Relaxed crystal structures

Pt5Ga (P-62m), relaxed in r2SCAN:
{"group": "P-62m", "cell": {"a": 4.792, "c": 4.573}, "sites": [["Ga", "1a", 0, 0, 0], ["Pt", "2c", "1/3", "2/3", 0], ["Pt", "3g", 0.3347, 0, 0.5]]}

Pd2Pt3Ga (C2/m), relaxed in r2SCAN:
{"group": "C2/m", "cell": {"a": 4.714, "b": 8.4, "c": 9.267, "beta": 102.23}, "sites": [["Ga", "4i", 0.8514, 0, 0.1354], ["Pd", "8j", 0.8474, 0.3416, 0.1161], ["Pt", "4i", 0.6168, 0, 0.371], ["Pt", "8j", 0.6134, 0.3333, 0.3682]]}

Pd2Pt3Ga (C2/m), relaxed in r2SCAN:
{"group": "C2/m", "cell": {"a": 4.704, "b": 8.445, "c": 13.584, "beta": 93.19}, "sites": [["Ga", "2a", 0, 0, 0], ["Pd", "4g", 0, 0.3444, 0], ["Ga", "4i", 0.6235, 0, 0.1733], ["Pd", "8j", 0.6279, 0.3405, 0.1582], ["Pt", "4i", 0.315, 0, 0.3288], ["Pt", "8j", 0.3135, 0.3336, 0.327], ["Pt", "2c", 0, 0, 0.5], ["Pt", "4h", 0, 0.3336, 0.5]]}

Rh2Pt3Ga (C2/m), relaxed in r2SCAN:
{"group": "C2/m", "cell": {"a": 4.719, "b": 8.294, "c": 9.132, "beta": 101.36}, "sites": [["Ga", "4i", 0.8647, 0, 0.13], ["Rh", "8j", 0.8617, 0.3407, 0.1133], ["Pt", "4i", 0.6193, 0, 0.3679], ["Pt", "8j", 0.6186, 0.3335, 0.3658]]}

Ir2Pt3Ga (C2/m), relaxed in r2SCAN:
{"group": "C2/m", "cell": {"a": 4.747, "b": 8.3, "c": 9.162, "beta": 100.81}, "sites": [["Ga", "4i", 0.8704, 0, 0.1322], ["Ir", "8j", 0.8655, 0.3395, 0.1143], ["Pt", "4i", 0.6217, 0, 0.3686], ["Pt", "8j", 0.6211, 0.3337, 0.3673]]}

Pt3Cu2Ga (C2/m), relaxed in r2SCAN:
{"group": "C2/m", "cell": {"a": 4.759, "b": 8.207, "c": 8.835, "beta": 101.61}, "sites": [["Ga", "4i", 0.8563, 0, 0.1281], ["Cu", "8j", 0.86, 0.3366, 0.1114], ["Pt", "4i", 0.6128, 0, 0.3613], ["Pt", "8j", 0.6143, 0.3325, 0.3584]]}

PdPt (R-3m), no spin, relaxed in r2SCAN:
{"group": "R-3m", "cell": {"a": 2.753, "c": 27.65}, "sites": [["Pd", "6c", 0, 0, 0.1251], ["Pt", "6c", 0, 0, 0.2913]]}

Pd2Pt3Ga (Cm), relaxed in r2SCAN:
{"group": "Cm", "cell": {"a": 4.73, "b": 8.356, "c": 13.604, "beta": 91.88}, "sites": [["Ga", "2a", 0.197, 0, 0.9094], ["Pd", "4b", 0.192, 0.3409, 0.9215], ["Ga", "2a", 0.8051, 0, 0.0887], ["Pd", "4b", 0.8078, 0.3406, 0.0775], ["Pt", "2a", 0.4833, 0, 0.2477], ["Pt", "4b", 0.4854, 0.3346, 0.2469], ["Ga", "2a", 0.1561, 0, 0.4163], ["Pd", "4b", 0.1589, 0.3348, 0.4139], ["Pt", "2a", 0.8392, 0, 0.5798], ["Pt", "4b", 0.8348, 0.3344, 0.5792], ["Pt", "2a", 0.5133, 0, 0.752], ["Pt", "4b", 0.5147, 0.3336, 0.7538]]}

Pt3GaTe2 (P63/mmc), relaxed in r2SCAN:
{"group": "P6_3/mmc", "cell": {"a": 4.163, "c": 17.142}, "sites": [["Pt", "4e", 0, 0, 0.1546], ["Pt", "2c", "1/3", "2/3", 0.25], ["Ga", "2d", "1/3", "2/3", 0.75], ["Te", "4f", "1/3", "2/3", 0.0852]]}
